Relaxed structures from a DFT study of these cases:
- an O vacancy with added F near the interface of amorphous HfO2 on amorphous InGa3Zn2O8
- an O vacancy near the interface of amorphous HfO2 on amorphous InGa3Zn2O8

They can include metastable forms and reference structures, such as a clean host or a free molecule. Learned potentials proposed many of the starting structures, and made any amorphous part.

A periodic cell (FGa30Hf40In10O159Zn20, net moment 1 μB), relaxed in r2SCAN:
260
Lattice="11 0 0 0 11 0 0 0 25.96" pbc="T T T"
O 6.296 8.408 0.045
Ga 0.868 4.851 0.179
O 0.627 1.327 0.367
Ga 1.83 9.359 0.548
O 4.419 5.868 0.632
F 4.274 0.088 0.68
O 0.578 8.03 0.779
O 3.539 8.599 0.894
O 10.289 5.842 0.953
Zn 4.829 2.196 1.083
In 9.747 2.425 1.078
O 7.714 9.977 1.34
Zn 7.313 0.847 1.724
O 1.836 5.46 1.679
O 7.134 5.762 1.8
Zn 7.076 7.919 1.8
In 9.791 9.815 1.822
O 1.046 10.352 1.934
Ga 1.406 1.27 2.122
O 3.193 1.997 2.135
O 6.369 2.505 2.245
Ga 4.51 9.635 2.208
Ga 0.566 6.767 2.256
O 9.009 7.765 2.298
O 0.623 3.009 2.379
In 3.528 6.656 2.424
O 9.369 0.876 2.503
Ga 8.929 5.644 2.507
O 9.015 3.747 2.581
Zn 2.59 3.79 2.725
Zn 6.027 4.403 2.782
O 5.241 7.976 2.898
O 5.727 10.954 2.929
O 1.812 7.843 3.082
O 4.217 4.814 3.397
O 3.33 10.164 3.491
O 10.625 5.839 3.561
Zn 4.077 0.99 3.686
Ga 1.513 9.617 3.734
Zn 7.92 2.702 3.791
Ga 0.092 4.057 3.85
O 10.355 9.597 3.947
O 1.213 0.753 4.063
O 8.213 6.056 4.283
Ga 6.747 10.617 4.423
In 10.144 0.725 4.548
In 9.097 7.937 4.494
O 1.833 4.205 4.579
O 7.12 8.859 4.665
O 6.573 3.686 4.811
Ga 5.47 7.84 4.753
O 8.035 0.947 4.929
O 3.458 6.822 4.9
O 10.141 2.966 5.016
O 3.737 2.021 5.205
Ga 3.393 4.984 5.192
Ga 7.269 5.2 5.554
O 1.615 9.243 5.58
O 5.923 6.406 5.75
O 5.868 0.203 5.932
In 1.967 1.292 6.003
Zn 5.142 2.936 6.089
Ga 2.757 7.963 6.137
O 4.576 8.65 6.341
O 9.743 7.903 6.468
O 10.865 0.315 6.565
Zn 0.05 9.292 6.723
Ga 7.444 1.014 6.783
Ga 10.453 3.397 6.793
O 4.097 4.489 6.841
Ga 4.747 10.346 7.096
O 1.095 2.698 7.278
O 7.966 5.148 7.26
O 10.547 5.152 7.276
O 3.046 0.01 7.37
Zn 5.661 7.204 7.442
O 6.356 2.333 7.487
O 9.133 2.294 7.583
Ga 9.139 6.601 7.625
O 2.033 7.419 7.735
O 8.359 10.707 7.768
Ga 9.957 0.615 8.22
O 7.419 7.612 8.242
Zn 0.935 5.856 8.295
O 5.823 10.425 8.568
In 7.726 3.574 8.668
O 0.4 9.82 8.675
Ga 4.218 4.634 8.78
O 4.55 6.62 8.9
Ga 7.462 9.393 8.857
Ga 2.214 10.331 8.886
Zn 1.76 2.644 9.013
Zn 5.455 1.526 9.132
O 3.78 2.835 9.143
O 10.215 6.892 9.221
Ga 2.86 7.376 9.466
O 6.032 4.586 9.597
O 2.37 5.446 9.611
O 3.49 9.169 9.551
O 1.953 0.767 9.963
O 7.17 2.013 10.043
Ga 10.727 8.687 10.028
O 9.906 0.997 10.058
O 8.948 9.318 10.141
In 6.335 6.616 10.199
O 8.866 4.15 10.451
O 6.422 8.824 10.475
O 1.358 7.848 10.614
Ga 9.558 5.867 10.682
Ga 4.866 9.876 10.688
O 4.853 0.696 10.766
O 1.121 3.126 10.754
Ga 8.29 0.909 11.008
Zn 0.496 0.452 11.149
In 3.323 1.981 11.2
O 8.151 6.849 11.204
Ga 1.838 4.783 11.412
Zn 7.17 3.458 11.504
O 3.54 4.013 11.686
O 10.981 5.323 11.69
Ga 7.949 8.793 11.695
O 5.07 6.689 11.865
O 0.09 9.614 11.867
In 10.239 3.139 12
O 7.684 10.666 12.219
O 4.509 9.368 12.399
O 8.3 2.1 12.488
Ga 4.717 5.069 12.523
Ga 1.139 8.051 12.502
O 10.953 1.3 12.823
O 2.112 6.332 12.835
O 2.79 0.938 12.923
O 6.23 4.134 12.96
Zn 5.684 8.053 13.197
O 1.29 3.731 13.325
O 10.586 7.412 13.403
O 7.585 8.239 13.392
Zn 10.349 10.415 13.464
Zn 3.449 10.229 13.637
O 9.707 4.194 13.806
Hf 0.246 5.524 13.863
Hf 7.396 0.815 14.076
Hf 1.538 1.948 14.091
O 2.098 8.634 14.071
O 4.294 5.249 14.374
Zn 8.913 7.447 14.538
O 5.705 2.033 14.692
Hf 3.166 6.927 14.709
O 8.906 10.69 14.736
Hf 5.747 4.028 15.022
O 4.903 7.953 14.973
O 0.515 10.817 15.054
O 8.441 2.15 15.333
O 6.104 10.628 15.268
O 1.65 5.671 15.371
O 3.004 2.442 15.494
O 3.293 10.586 15.533
O 7.329 5.083 15.575
O 10.06 5.968 15.606
O 0.365 2.225 15.747
Hf 9.128 4.097 15.799
Hf 9.92 0.867 16.104
Hf 4.582 1.008 16.105
Hf 1.552 9.48 16.142
O 7.929 7.894 16.159
Hf 6.15 8.88 16.417
O 2.676 7.684 16.6
O 10.972 8.134 16.695
O 5.403 3.957 17.011
Hf 1.806 3.015 17.139
O 10.941 4.143 17.058
Hf 0.668 6.234 17.072
O 5.454 7.204 17.546
O 10.094 10.407 17.505
O 5.931 1.227 17.609
O 8.421 4.292 17.711
Hf 9.115 8.517 17.733
Hf 6.834 5.651 17.783
O 3.476 1.904 17.888
O 9.491 1.853 17.887
O 4.925 9.732 17.928
O 7.472 9.721 17.898
O 2.125 10.125 17.887
O 2.172 4.847 18.014
Hf 3.666 8.103 18.419
O 1.019 1.812 18.554
O 8.218 6.868 18.677
Hf 5.26 2.87 18.785
Hf 10.029 3.668 18.893
O 10.73 5.789 18.898
O 1.632 7.534 18.972
Hf 6.375 10.957 19.208
Hf 10.033 0.436 19.258
Hf 2.643 0.532 19.31
O 6.043 4.806 19.401
O 10.112 8.464 19.538
O 3.82 6.505 19.686
O 6.89 2.123 19.798
Hf 1.759 5.642 19.91
O 4.602 0.959 19.984
O 3.222 9.443 20.077
O 8.322 10.824 20.125
O 0.745 10.814 20.176
O 0.697 3.927 20.322
O 8.827 4.546 20.261
O 4.162 3.476 20.416
Hf 9.439 6.522 20.433
O 9.817 2.105 20.474
Hf 0.951 8.793 20.488
O 6.106 9.759 20.939
O 2.334 1.643 21.125
Hf 4.733 5.354 21.167
Hf 7.61 3.262 21.287
O 0.386 6.821 21.252
O 8.024 7.697 21.314
Hf 0.526 2.324 21.529
O 2.633 5.604 21.732
Hf 4.338 9.038 21.835
Hf 8.059 9.635 21.806
O 10.213 9.5 21.919
Hf 4.189 2.06 21.969
O 6.633 4.91 21.971
O 5.287 7.195 22.025
O 2.252 8.464 22.139
O 6.205 2.137 22.516
O 9.136 5.736 22.47
O 4.177 10.985 22.476
O 4.242 4.013 22.892
O 8.67 2.843 22.969
Hf 7.248 6.668 22.961
O 0.439 3.488 23.134
Hf 1.599 6.782 23.055
O 0.415 0.933 23.229
O 7.233 8.688 23.533
O 8.617 10.789 23.49
Hf 10.602 10.17 23.718
Hf 9.616 4.419 23.914
O 3.159 1.75 23.979
O 0.289 8.229 23.954
O 4.292 8.966 23.967
O 3.105 6.415 24.337
Hf 7.106 2.204 24.407
O 0.306 5.807 24.512
O 5.815 5.98 24.466
Hf 3.934 10.902 24.459
Hf 1.258 2.189 24.65
O 6.015 0.313 24.751
Hf 4.121 4.542 24.779
O 8.481 6.47 24.769
O 1.999 10.336 24.984
O 8.015 3.897 25.122
Hf 7.493 9.974 25.179
Hf 4.651 7.489 25.321
O 5.417 3.052 25.406
O 2.325 3.838 25.445
Hf 10.173 7.362 25.397
O 10.671 3.503 25.527
O 9.583 9.413 25.507
O 8.22 1.244 25.856
Zn 7.108 5.41 25.893

A periodic cell (FGa30Hf40In10O159Zn20, charge +1), relaxed in r2SCAN:
260
Lattice="11 0 0 0 11 0 0 0 25.96" pbc="T T T"
O 6.274 8.415 0.049
Ga 0.877 4.863 0.17
O 0.624 1.339 0.391
Ga 1.826 9.367 0.575
F 4.29 0.049 0.714
O 4.517 5.797 0.764
O 0.577 8.041 0.783
O 10.277 5.848 0.947
Zn 4.757 2.145 1.028
O 3.519 8.561 0.953
In 9.752 2.446 1.092
O 7.691 9.986 1.344
Zn 7.287 0.88 1.705
O 1.83 5.495 1.677
O 7.196 5.861 1.709
Zn 7.106 7.963 1.794
In 9.778 9.836 1.835
O 1.022 10.36 1.95
Ga 1.384 1.283 2.144
O 3.17 1.998 2.147
O 6.267 2.612 2.178
Zn 5.76 4.611 2.179
Ga 4.517 9.654 2.234
Ga 0.516 6.775 2.253
O 9.05 7.798 2.329
O 0.608 3.031 2.402
O 9.35 0.879 2.485
Ga 8.913 5.614 2.525
In 3.467 6.716 2.493
O 8.927 3.729 2.561
Zn 2.599 3.818 2.714
O 5.245 8.003 2.917
O 5.73 0.005 2.951
O 1.729 7.855 3.132
O 4.231 4.84 3.389
O 3.31 10.179 3.491
O 10.596 5.815 3.563
Zn 4.048 1.007 3.714
Zn 7.636 2.839 3.674
Ga 1.47 9.647 3.753
Ga 0.142 4.073 3.897
O 10.324 9.639 3.986
O 1.18 0.761 4.073
O 8.162 6.055 4.275
Ga 6.743 10.637 4.446
In 10.092 0.793 4.529
In 9.087 7.937 4.496
O 1.878 4.252 4.576
O 7.12 8.878 4.677
Ga 5.489 7.847 4.764
O 8.009 0.967 4.917
O 3.461 6.85 4.883
O 10.206 2.971 5.037
O 6.611 3.559 5.082
Ga 3.449 5.006 5.191
O 3.685 2.001 5.25
Ga 7.241 5.175 5.561
O 1.619 9.281 5.598
O 5.903 6.398 5.756
O 5.852 0.224 5.944
In 1.918 1.254 6.029
Ga 2.758 7.986 6.131
Zn 5.081 2.897 6.172
O 4.579 8.662 6.339
O 9.744 7.892 6.46
O 10.829 0.321 6.556
Zn 0.027 9.304 6.709
Ga 7.443 1.075 6.764
Ga 10.44 3.398 6.813
O 4.075 4.503 6.86
Ga 4.744 10.356 7.106
O 1.061 2.66 7.312
O 10.547 5.149 7.286
O 7.961 5.169 7.277
O 3.037 0.003 7.383
Zn 5.66 7.2 7.45
O 6.316 2.301 7.565
O 9.092 2.3 7.566
Ga 9.128 6.609 7.631
O 2.041 7.416 7.721
O 8.326 10.731 7.758
Ga 9.929 0.62 8.209
O 7.416 7.631 8.231
Zn 0.933 5.866 8.294
O 5.798 10.4 8.59
In 7.696 3.586 8.677
O 0.396 9.817 8.663
Ga 4.204 4.647 8.8
O 4.546 6.636 8.907
Ga 7.452 9.406 8.853
Ga 2.205 10.33 8.899
Zn 1.765 2.652 9.027
Zn 5.463 1.514 9.176
O 3.771 2.847 9.153
O 10.21 6.898 9.216
Ga 2.853 7.381 9.462
O 6.018 4.606 9.592
O 2.37 5.452 9.61
O 3.476 9.169 9.559
O 1.949 0.769 9.967
O 9.91 0.999 10.038
Ga 10.721 8.693 10.024
O 7.176 2.03 10.078
O 8.944 9.329 10.127
In 6.331 6.626 10.208
O 8.866 4.157 10.441
O 6.424 8.825 10.48
O 1.347 7.845 10.606
Ga 9.56 5.868 10.682
Ga 4.863 9.871 10.687
O 4.84 0.692 10.782
O 1.128 3.134 10.764
Ga 8.308 0.92 11.014
Zn 0.492 0.451 11.146
In 3.316 1.987 11.211
O 8.156 6.858 11.193
Ga 1.843 4.793 11.424
Zn 7.206 3.464 11.535
O 3.546 4.019 11.687
O 10.979 5.324 11.692
Ga 7.953 8.801 11.692
O 5.071 6.688 11.872
O 0.082 9.608 11.858
In 10.258 3.146 12.018
O 7.696 10.673 12.216
O 4.506 9.36 12.397
O 8.334 2.102 12.498
Ga 4.726 5.066 12.53
Ga 1.137 8.047 12.499
O 10.962 1.293 12.819
O 2.111 6.328 12.829
O 2.796 0.937 12.928
O 6.243 4.14 12.969
Zn 5.689 8.056 13.199
O 1.283 3.725 13.33
O 10.586 7.412 13.405
O 7.59 8.242 13.387
Zn 10.357 10.413 13.466
Zn 3.452 10.225 13.638
O 9.705 4.202 13.813
Hf 0.247 5.526 13.873
Hf 7.406 0.812 14.083
Hf 1.542 1.94 14.1
O 2.099 8.627 14.068
O 4.299 5.245 14.378
Zn 8.916 7.448 14.536
O 5.714 2.033 14.696
Hf 3.174 6.926 14.71
O 8.915 10.684 14.739
Hf 5.753 4.027 15.031
O 4.911 7.949 14.975
O 0.527 10.819 15.052
O 8.449 2.145 15.339
O 6.113 10.624 15.266
O 1.658 5.67 15.374
O 3.01 2.437 15.497
O 3.298 10.578 15.534
O 7.337 5.077 15.59
O 10.072 5.962 15.617
O 0.369 2.224 15.754
Hf 9.138 4.091 15.809
Hf 9.927 0.862 16.108
Hf 4.589 1 16.103
Hf 1.557 9.475 16.145
O 7.94 7.884 16.161
Hf 6.161 8.874 16.416
O 2.686 7.68 16.602
O 10.984 8.126 16.702
O 5.409 3.961 17.019
Hf 1.817 3.01 17.145
O 10.954 4.139 17.07
Hf 0.682 6.226 17.08
O 10.111 10.398 17.505
O 5.94 1.224 17.606
O 5.468 7.201 17.552
O 8.435 4.286 17.724
Hf 9.128 8.509 17.733
Hf 6.848 5.647 17.786
O 9.503 1.845 17.891
O 3.487 1.893 17.888
O 4.935 9.73 17.924
O 7.486 9.717 17.892
O 2.134 10.109 17.894
O 2.182 4.839 18.025
Hf 3.679 8.096 18.418
O 1.034 1.808 18.565
O 8.235 6.863 18.685
Hf 5.268 2.864 18.782
Hf 10.045 3.659 18.901
O 10.75 5.78 18.918
O 1.646 7.524 18.982
Hf 6.383 10.948 19.196
Hf 10.04 0.424 19.259
Hf 2.653 0.52 19.306
O 6.06 4.797 19.41
O 10.128 8.459 19.543
O 3.832 6.491 19.683
O 6.897 2.119 19.797
Hf 1.772 5.632 19.923
O 4.612 0.952 19.989
O 3.238 9.429 20.083
O 8.324 10.821 20.121
O 0.753 10.807 20.186
O 0.716 3.916 20.344
O 8.846 4.542 20.273
O 4.165 3.467 20.413
Hf 9.454 6.521 20.438
O 9.834 2.094 20.471
Hf 0.966 8.786 20.488
O 6.106 9.747 20.921
O 2.351 1.615 21.136
Hf 4.75 5.343 21.151
Hf 7.617 3.259 21.278
O 0.399 6.822 21.275
O 8.034 7.699 21.322
Hf 0.545 2.296 21.525
O 2.655 5.617 21.752
Hf 4.351 9.022 21.837
Hf 8.047 9.643 21.803
O 10.197 9.505 21.926
Hf 4.206 2.037 21.956
O 6.64 4.905 21.981
O 5.293 7.183 22.017
O 2.271 8.467 22.15
O 6.218 2.128 22.519
O 9.138 5.732 22.483
O 4.199 10.963 22.489
O 8.698 2.812 22.945
O 4.245 3.99 22.882
Hf 7.239 6.68 22.947
O 0.471 3.464 23.137
Hf 1.622 6.793 23.066
O 0.428 0.921 23.247
O 7.181 8.715 23.511
O 8.599 10.801 23.5
Hf 10.581 10.177 23.717
Hf 9.665 4.383 23.863
O 3.181 1.739 23.997
O 0.312 8.252 23.961
O 4.293 8.928 24.001
Hf 7.125 2.211 24.398
O 3.091 6.387 24.423
O 0.309 5.809 24.501
O 5.784 5.982 24.477
Hf 3.955 10.883 24.462
Hf 1.277 2.171 24.667
Hf 4.131 4.514 24.747
O 8.462 6.603 24.748
O 6.018 0.322 24.781
O 8.025 3.941 25.048
O 2.035 10.357 25.032
Hf 7.482 9.958 25.17
O 5.424 3.047 25.403
Hf 10.189 7.374 25.388
Hf 4.634 7.47 25.371
O 10.681 3.508 25.528
O 2.339 3.827 25.465
O 9.576 9.426 25.517
Zn 7.197 5.488 25.808
O 8.213 1.293 25.885

A periodic cell (FGa30Hf40In10O159Zn20, charge +1), relaxed in HSE06:
260
Lattice="11 0 0 0 11 0 0 0 25.96" pbc="T T T"
O 6.268 8.42 0.046
Ga 0.873 4.869 0.147
O 0.628 1.35 0.401
Ga 1.821 9.375 0.581
F 4.299 0.063 0.708
O 4.506 5.815 0.761
O 0.575 8.046 0.775
O 10.272 5.862 0.933
O 3.517 8.578 0.95
Zn 4.754 2.147 1.034
In 9.764 2.45 1.099
O 7.702 9.995 1.319
Zn 7.294 0.885 1.682
O 1.822 5.493 1.657
O 7.199 5.859 1.707
Zn 7.105 7.964 1.785
In 9.767 9.841 1.84
O 1.003 10.361 1.954
Ga 1.379 1.28 2.154
O 3.159 2.002 2.152
O 6.264 2.611 2.18
Zn 5.76 4.618 2.189
Ga 0.514 6.771 2.236
Ga 4.507 9.653 2.24
O 9.043 7.81 2.339
O 0.601 3.02 2.415
O 9.35 0.882 2.488
Ga 8.914 5.617 2.527
In 3.46 6.717 2.481
O 8.927 3.733 2.553
Zn 2.583 3.824 2.708
O 5.225 8.004 2.92
O 5.723 10.995 2.948
O 1.732 7.85 3.109
O 4.214 4.854 3.379
O 10.6 5.806 3.54
O 3.291 10.185 3.478
Zn 4.031 1.007 3.712
Zn 7.637 2.841 3.67
Ga 1.46 9.638 3.746
Ga 0.136 4.071 3.897
O 10.308 9.642 3.981
O 1.17 0.756 4.086
O 8.179 6.059 4.281
Ga 6.736 10.637 4.439
In 10.088 0.789 4.529
In 9.07 7.949 4.496
O 1.872 4.258 4.571
O 7.107 8.879 4.661
Ga 5.479 7.847 4.761
O 8.006 0.956 4.92
O 3.457 6.853 4.884
O 10.212 2.967 5.04
O 6.609 3.579 5.069
Ga 3.435 5.016 5.181
O 3.683 1.98 5.266
Ga 7.246 5.185 5.561
O 1.601 9.258 5.583
O 5.91 6.408 5.75
O 5.848 0.214 5.938
In 1.913 1.253 6.03
Ga 2.755 7.988 6.126
Zn 5.082 2.909 6.164
O 4.572 8.664 6.328
O 9.733 7.891 6.45
O 10.811 0.317 6.559
Zn 0.022 9.304 6.713
Ga 7.423 1.062 6.758
Ga 10.443 3.398 6.813
O 4.069 4.51 6.845
Ga 4.736 10.353 7.098
O 1.051 2.638 7.315
O 10.553 5.145 7.281
O 7.969 5.167 7.273
Zn 5.66 7.203 7.447
O 3.025 10.986 7.371
O 6.322 2.301 7.558
O 9.091 2.317 7.572
Ga 9.13 6.607 7.626
O 2.052 7.412 7.715
O 8.312 10.74 7.76
Ga 9.904 0.643 8.193
O 7.414 7.633 8.223
Zn 0.929 5.882 8.29
O 5.795 10.393 8.573
In 7.69 3.59 8.678
O 0.415 9.796 8.664
Ga 4.206 4.655 8.785
Ga 7.45 9.4 8.845
O 4.544 6.642 8.907
Ga 2.207 10.331 8.899
Zn 1.776 2.65 9.027
Zn 5.471 1.522 9.177
O 3.773 2.86 9.156
O 10.204 6.889 9.214
Ga 2.851 7.381 9.455
O 6.018 4.627 9.555
O 2.373 5.451 9.604
O 3.468 9.169 9.569
O 1.955 0.77 9.966
O 9.899 0.981 10.023
Ga 10.725 8.687 10.018
O 7.174 2.048 10.088
O 8.945 9.316 10.116
In 6.324 6.625 10.208
O 8.864 4.156 10.442
O 6.421 8.824 10.468
O 1.345 7.829 10.603
Ga 9.556 5.861 10.681
Ga 4.861 9.868 10.684
O 4.828 0.685 10.764
O 1.115 3.139 10.759
Ga 8.308 0.935 11.01
Zn 0.482 0.447 11.127
In 3.321 1.983 11.205
O 8.149 6.856 11.168
Ga 1.84 4.791 11.409
Zn 7.246 3.475 11.563
O 3.533 4.006 11.694
O 10.976 5.321 11.693
Ga 7.949 8.809 11.67
O 0.088 9.597 11.846
O 5.088 6.66 11.877
In 10.284 3.145 12.038
O 7.696 10.685 12.202
O 4.518 9.356 12.39
O 8.368 2.1 12.497
Ga 4.72 5.046 12.533
Ga 1.138 8.033 12.493
O 10.994 1.289 12.814
O 2.11 6.317 12.825
O 2.822 0.948 12.926
O 6.226 4.111 12.978
Zn 5.698 8.048 13.191
O 1.278 3.717 13.336
O 10.597 7.404 13.406
O 7.601 8.246 13.358
Zn 10.387 10.417 13.461
Zn 3.452 10.218 13.624
O 9.71 4.2 13.814
Hf 0.256 5.52 13.871
Hf 7.422 0.802 14.086
Hf 1.566 1.937 14.101
O 2.106 8.616 14.056
O 4.3 5.236 14.377
Zn 8.923 7.465 14.519
O 5.736 2.023 14.716
Hf 3.18 6.921 14.704
O 8.931 10.684 14.727
Hf 5.743 4.014 15.043
O 4.922 7.933 14.969
O 0.534 10.796 15.058
O 8.478 2.133 15.337
O 6.127 10.616 15.268
O 1.664 5.676 15.369
O 3.034 2.436 15.497
O 3.301 10.576 15.525
O 7.331 5.055 15.6
O 10.082 5.946 15.617
O 0.407 2.194 15.761
Hf 9.138 4.088 15.808
Hf 9.945 0.849 16.106
Hf 4.602 0.981 16.105
O 7.958 7.891 16.149
Hf 1.574 9.457 16.145
Hf 6.168 8.856 16.416
O 2.706 7.678 16.595
O 10.997 8.11 16.709
O 5.417 3.956 17.035
Hf 1.829 2.991 17.145
O 10.957 4.116 17.063
Hf 0.678 6.201 17.075
O 10.098 10.384 17.503
O 5.944 1.209 17.612
O 5.487 7.184 17.552
O 8.447 4.273 17.725
Hf 9.133 8.493 17.732
Hf 6.85 5.616 17.8
O 9.526 1.831 17.889
O 3.496 1.875 17.881
O 4.94 9.709 17.915
O 7.482 9.688 17.896
O 2.145 10.093 17.891
O 2.174 4.827 18.016
Hf 3.688 8.076 18.417
O 1.054 1.789 18.565
O 8.244 6.844 18.68
Hf 5.271 2.84 18.791
Hf 10.057 3.645 18.902
O 10.76 5.76 18.92
O 1.659 7.507 18.982
Hf 6.385 10.927 19.192
Hf 10.049 0.412 19.256
Hf 2.658 0.505 19.301
O 6.083 4.759 19.43
O 10.134 8.435 19.541
O 3.835 6.456 19.666
O 6.895 2.101 19.808
Hf 1.775 5.618 19.917
O 4.613 0.942 19.983
O 3.253 9.408 20.076
O 8.329 10.805 20.108
O 0.763 10.785 20.172
O 0.727 3.899 20.341
O 8.863 4.524 20.28
O 4.172 3.455 20.418
Hf 9.456 6.51 20.434
O 9.864 2.074 20.46
Hf 0.97 8.769 20.478
O 6.112 9.742 20.916
O 2.358 1.595 21.133
Hf 4.741 5.336 21.157
Hf 7.589 3.276 21.272
O 0.405 6.812 21.27
O 8.043 7.692 21.324
Hf 0.558 2.282 21.521
O 2.655 5.619 21.747
Hf 4.358 9.024 21.838
Hf 8.053 9.636 21.793
O 10.199 9.502 21.918
Hf 4.207 2.028 21.957
O 6.627 4.916 21.989
O 5.286 7.183 22.006
O 2.274 8.463 22.137
O 6.211 2.143 22.525
O 9.128 5.73 22.489
O 4.213 10.962 22.494
O 8.684 2.813 22.925
O 4.235 3.985 22.88
Hf 7.233 6.687 22.946
O 0.471 3.446 23.135
Hf 1.624 6.798 23.058
O 0.43 0.916 23.252
O 7.159 8.725 23.489
O 8.604 10.782 23.494
Hf 10.582 10.171 23.707
Hf 9.672 4.364 23.839
O 3.179 1.731 23.994
O 0.323 8.255 23.957
O 4.284 8.932 24
Hf 7.116 2.233 24.4
O 3.09 6.39 24.42
O 0.303 5.809 24.485
O 5.775 5.992 24.478
Hf 3.962 10.885 24.465
Hf 1.28 2.167 24.672
Hf 4.127 4.524 24.738
O 8.447 6.661 24.746
O 6.033 0.328 24.783
O 8.021 3.971 25.009
O 2.049 10.371 25.05
Hf 7.485 9.946 25.151
O 5.416 3.061 25.407
Hf 10.193 7.378 25.378
Hf 4.627 7.477 25.372
O 10.678 3.51 25.526
O 2.335 3.83 25.45
O 9.582 9.428 25.507
Zn 7.213 5.512 25.798
O 8.222 1.342 25.884
